Relaxed surfaces of Ru7IrO16 (Immm)

Miller indices refer to the conventional cell with roughly a = 6.4 Å, b = 6.4 Å, c = 12.6 Å. A slab's termination, or an adsorbate's site, needn't be the most stable one. Unless it was free, the lattice is the bulk crystal's, which may come from another functional.

A (010) slab with C added as an adsorbate (CIr3O48Ru21), relaxed in RPBE with the first 44 atoms held:
73
Lattice="6.4456 0 0 0 12.5748 0 0 0 23.3764" pbc="T T F"
O 0 4.706 5.97
O 0 7.869 5.97
O 0 1.577 6.055
O 0 10.998 6.055
Ru 0 0 7.132
O 2.005 0 7.149
O 4.44 0 7.149
Ru 0 3.167 7.113
Ru 0 9.408 7.113
O 1.999 3.146 7.153
O 4.447 3.146 7.153
Ir 0 6.287 7.169
O 1.989 6.287 7.181
O 4.456 6.287 7.181
O 1.999 9.429 7.153
O 4.447 9.429 7.153
Ru 3.223 1.571 7.298
Ru 3.223 4.709 7.313
Ru 3.223 7.866 7.313
Ru 3.223 11.004 7.298
O 0 1.56 8.474
O 0 4.686 8.461
O 0 7.889 8.461
O 0 11.014 8.474
O 3.223 1.581 9.198
O 3.223 4.714 9.2
O 3.223 7.861 9.2
O 3.223 10.994 9.198
O 1.238 0 10.438
Ir 3.223 0 10.438
O 5.208 0 10.438
Ru 0 1.576 10.438
O 1.246 3.142 10.438
O 5.2 3.142 10.438
Ru 3.223 3.151 10.438
Ru 0 4.715 10.438
O 1.247 6.287 10.438
Ru 3.223 6.287 10.438
O 5.199 6.287 10.438
Ru 0 7.859 10.438
O 1.246 9.433 10.438
Ru 3.223 9.424 10.438
O 5.2 9.433 10.438
Ru 0 10.999 10.438
O 3.233 1.594 11.677
O 3.22 4.715 11.684
O 3.22 7.86 11.684
O 3.233 10.981 11.677
O 6.44 1.603 12.39
O 0.014 4.685 12.416
O 0.014 7.89 12.416
O 6.44 10.972 12.39
O 4.458 0 13.523
O 1.907 0 13.619
Ru 3.234 4.718 13.57
Ru 3.234 7.857 13.57
Ru 6.295 0 13.655
Ru 3.258 1.621 13.651
Ir 0.013 6.287 13.695
O 1.998 6.287 13.695
O 4.472 6.287 13.686
Ru 3.258 10.954 13.651
Ru 0.025 3.152 13.778
O 2.016 3.166 13.797
O 4.459 3.153 13.786
Ru 0.025 9.423 13.778
O 2.016 9.409 13.797
O 4.459 9.422 13.786
C 2.599 0 14.757
O 6.426 1.548 14.808
O 6.426 11.026 14.808
O 0.019 4.705 14.891
O 0.019 7.87 14.891

A (010) slab with C added as an adsorbate (CIr3O48Ru21), relaxed in RPBE with the first 44 atoms held:
73
Lattice="6.4456 0 0 0 12.5748 0 0 0 23.3764" pbc="T T F"
O 0 4.706 5.97
O 0 7.869 5.97
O 0 1.577 6.055
O 0 10.998 6.055
Ru 0 0 7.132
O 2.005 0 7.149
O 4.44 0 7.149
Ru 0 3.167 7.113
Ru 0 9.408 7.113
O 1.999 3.146 7.153
O 4.447 3.146 7.153
Ir 0 6.287 7.169
O 1.989 6.287 7.181
O 4.456 6.287 7.181
O 1.999 9.429 7.153
O 4.447 9.429 7.153
Ru 3.223 1.571 7.298
Ru 3.223 4.709 7.313
Ru 3.223 7.866 7.313
Ru 3.223 11.004 7.298
O 0 1.56 8.474
O 0 4.686 8.461
O 0 7.889 8.461
O 0 11.014 8.474
O 3.223 1.581 9.198
O 3.223 4.714 9.2
O 3.223 7.861 9.2
O 3.223 10.994 9.198
O 1.238 0 10.438
Ir 3.223 0 10.438
O 5.208 0 10.438
Ru 0 1.576 10.438
O 1.246 3.142 10.438
O 5.2 3.142 10.438
Ru 3.223 3.151 10.438
Ru 0 4.715 10.438
O 1.247 6.287 10.438
Ru 3.223 6.287 10.438
O 5.199 6.287 10.438
Ru 0 7.859 10.438
O 1.246 9.433 10.438
Ru 3.223 9.424 10.438
O 5.2 9.433 10.438
Ru 0 10.999 10.438
O 3.223 10.991 11.629
O 3.223 1.577 11.677
O 3.223 4.712 11.676
O 3.223 7.861 11.677
O 0 1.552 12.406
O 0 4.684 12.417
O 0 7.89 12.418
O 0 11.012 12.399
Ru 3.223 1.541 13.564
Ru 3.223 4.702 13.561
Ru 3.223 7.879 13.554
O 2.005 3.133 13.715
O 4.44 3.133 13.715
Ir 0 6.287 13.71
O 1.994 6.291 13.69
O 4.452 6.291 13.69
Ru 0 0.002 13.754
O 1.98 0.03 13.79
O 4.465 0.03 13.79
Ru 0 3.152 13.766
Ru 0 9.387 13.784
O 1.976 9.384 13.793
O 4.469 9.384 13.793
Ru 3.223 10.996 14.184
O 0 1.58 14.844
O 0 10.991 14.807
O 0 4.699 14.886
O 0 7.853 14.931
C 3.223 10.997 15.846

A (010) slab with C added as an adsorbate (CIr3O48Ru21), relaxed in RPBE with the first 44 atoms held:
73
Lattice="6.4456 0 0 0 12.5748 0 0 0 23.3764" pbc="T T F"
O 0 4.706 5.97
O 0 7.869 5.97
O 0 1.577 6.055
O 0 10.998 6.055
Ru 0 0 7.132
O 2.005 0 7.149
O 4.44 0 7.149
Ru 0 3.167 7.113
Ru 0 9.408 7.113
O 1.999 3.146 7.153
O 4.447 3.146 7.153
Ir 0 6.287 7.169
O 1.989 6.287 7.181
O 4.456 6.287 7.181
O 1.999 9.429 7.153
O 4.447 9.429 7.153
Ru 3.223 1.571 7.298
Ru 3.223 4.709 7.313
Ru 3.223 7.866 7.313
Ru 3.223 11.004 7.298
O 0 1.56 8.474
O 0 4.686 8.461
O 0 7.889 8.461
O 0 11.014 8.474
O 3.223 1.581 9.198
O 3.223 4.714 9.2
O 3.223 7.861 9.2
O 3.223 10.994 9.198
O 1.238 0 10.438
Ir 3.223 0 10.438
O 5.208 0 10.438
Ru 0 1.576 10.438
O 1.246 3.142 10.438
O 5.2 3.142 10.438
Ru 3.223 3.151 10.438
Ru 0 4.715 10.438
O 1.247 6.287 10.438
Ru 3.223 6.287 10.438
O 5.199 6.287 10.438
Ru 0 7.859 10.438
O 1.246 9.433 10.438
Ru 3.223 9.424 10.438
O 5.2 9.433 10.438
Ru 0 10.999 10.438
O 3.223 1.58 11.674
O 3.223 4.712 11.674
O 3.223 7.857 11.678
O 3.223 10.992 11.685
O 0 1.566 12.4
O 0 4.745 12.439
O 0 7.893 12.439
O 0 11.045 12.406
Ru 3.223 1.573 13.572
Ru 3.222 4.703 13.555
Ru 3.223 7.872 13.562
Ru 0 9.476 13.636
Ru 3.223 11 13.596
O 2.011 0.009 13.739
O 4.434 0.009 13.739
O 1.987 3.146 13.696
O 4.458 3.146 13.696
Ru 0 3.175 13.735
O 1.976 9.426 13.719
O 4.469 9.427 13.719
Ru 0 0.029 13.766
Ir 0 6.309 13.837
O 2.023 6.287 13.762
O 4.422 6.287 13.762
O 0 1.581 14.83
O 0 11.026 14.809
O 0 4.649 14.953
C 0.001 7.313 15.424
O 0.003 7.653 16.535

A (010) slab with O added as an adsorbate (Ir3O49Ru21), relaxed in RPBE with the first 44 atoms held:
73
Lattice="6.4456 0 0 0 12.5748 0 0 0 23.3764" pbc="T T F"
O 0 4.706 5.97
O 0 7.869 5.97
O 0 1.577 6.055
O 0 10.998 6.055
Ru 0 0 7.132
O 2.005 0 7.149
O 4.44 0 7.149
Ru 0 3.167 7.113
Ru 0 9.408 7.113
O 1.999 3.146 7.153
O 4.447 3.146 7.153
Ir 0 6.287 7.169
O 1.989 6.287 7.181
O 4.456 6.287 7.181
O 1.999 9.429 7.153
O 4.447 9.429 7.153
Ru 3.223 1.571 7.298
Ru 3.223 4.709 7.313
Ru 3.223 7.866 7.313
Ru 3.223 11.004 7.298
O 0 1.56 8.474
O 0 4.686 8.461
O 0 7.889 8.461
O 0 11.014 8.474
O 3.223 1.581 9.198
O 3.223 4.714 9.2
O 3.223 7.861 9.2
O 3.223 10.994 9.198
O 1.238 0 10.438
Ir 3.223 0 10.438
O 5.208 0 10.438
Ru 0 1.576 10.438
O 1.246 3.142 10.438
O 5.2 3.142 10.438
Ru 3.223 3.151 10.438
Ru 0 4.715 10.438
O 1.247 6.287 10.438
Ru 3.223 6.287 10.438
O 5.199 6.287 10.438
Ru 0 7.859 10.438
O 1.246 9.433 10.438
Ru 3.223 9.424 10.438
O 5.2 9.433 10.438
Ru 0 10.999 10.438
O 3.223 1.583 11.666
O 3.223 4.714 11.68
O 3.223 7.859 11.662
O 3.223 11.001 11.719
O 0 1.563 12.391
O 0 4.686 12.415
O 0 7.889 12.404
O 0 11.014 12.383
Ru 3.223 7.873 13.538
Ru 3.223 1.569 13.552
Ru 3.223 4.712 13.568
O 1.999 0.013 13.694
O 4.447 0.013 13.694
O 2.002 3.147 13.717
O 4.444 3.147 13.717
Ir 0 6.294 13.702
O 1.991 6.293 13.689
O 4.455 6.293 13.689
Ru 0 9.42 13.729
O 1.995 9.42 13.691
O 4.451 9.42 13.691
Ru 0 12.566 13.706
Ru 0 3.163 13.765
Ru 3.223 11.01 13.904
O 0 1.572 14.803
O 0 11 14.787
O 0 4.707 14.895
O 0 7.882 14.885
O 3.223 10.998 15.611
